Computed properties of ZrPt6Ag (P4/mmm)

The starting structure is a guess, made by putting other elements into another crystal's structure, and relaxing or resizing it with learned potentials.

VASP relaxed the cell in r2SCAN, with PBE PAW potentials (Zr_sv, Ag, Pt), a 450 eV cutoff, Gaussian smearing of 0.1 eV. That geometry also served for the hybrid HSE06 (VASP). A copy was also relaxed with PBEsol (VASP) and the machine-learned potential PET-OMat-S.

Computing times, on virtual CPUs of a shared Intel Xeon server
Method | k-points | One run
r2SCAN (VASP) | 9×9×5 | not given
r2SCAN (GPAW) | 9×9×5 | 3.3 min on 8 CPUs
PBEsol (VASP) | 9×9×5 | not given
SCAN (VASP) | 9×9×5 | not given
MS-PBEl (VASP) | 9×9×5 | not given
HSE06 (VASP) | 8×8×4 | not given
N12-SX (VASP) | 8×8×4 | not given
PET-OMat-S | n/a | under 1 s on 1 CPU
One run is the wall time to compute the 8-atom cell from scratch, at fixed geometry with those k-points, plus any analysis of its bands, orbitals and charges, which differs between methods. HSE06 (VASP) takes its exact exchange from every second k-point along each axis. N12-SX (VASP) takes its exact exchange from every second k-point along each axis.

HSE06 tends to make a metal's bands too wide and its moments too large, so a GGA is often nearer to measurement. The density of states is a broadened average over interpolated bands, and can be 20% or more from the value at the Fermi level itself.

The crystal is tetragonal (P4/mmm). Its primitive cell in POSCAR format:
ZrPt6Ag
1.0
-3.9991 0 0
0 -3.9991 0
0 0 7.9972
Zr Ag Pt
1 1 6
Direct
0 0 0
0 0 0.5
0.5 0.5 0
0.5 0.5 0.5
0 0.5 0.2478
0 0.5 0.7522
0.5 0 0.2478
0.5 0 0.7522

Property | r2SCAN | HSE06 | PBEsol | PET-OMat-S
Formation energy (eV/atom) | −0.593 | n/a | −0.549 | −0.554
Volume per atom (Å³) | 15.99 | n/a | 15.61 | 16.27
Bulk modulus (GPa) | n/a | n/a | 243 | 202
Density of states at E_F (states/eV per atom) | 0.83 | 0.62 | 0.84 | n/a
Shear modulus (GPa) | n/a | n/a | 87 | 72
Debye temperature from elasticity (K) | n/a | n/a | 292 | 268
Highest phonon at Γ (cm⁻¹) | n/a | n/a | 209 | 192

It has no band gap in r2SCAN, and the states at the Fermi level are mainly Pt d. It has none in HSE06 or N12-SX either. The force field EAM disagrees on the shear modulus, giving 30 GPa.

At 0 K, PBEsol finds no imaginary vibration at the zone centre.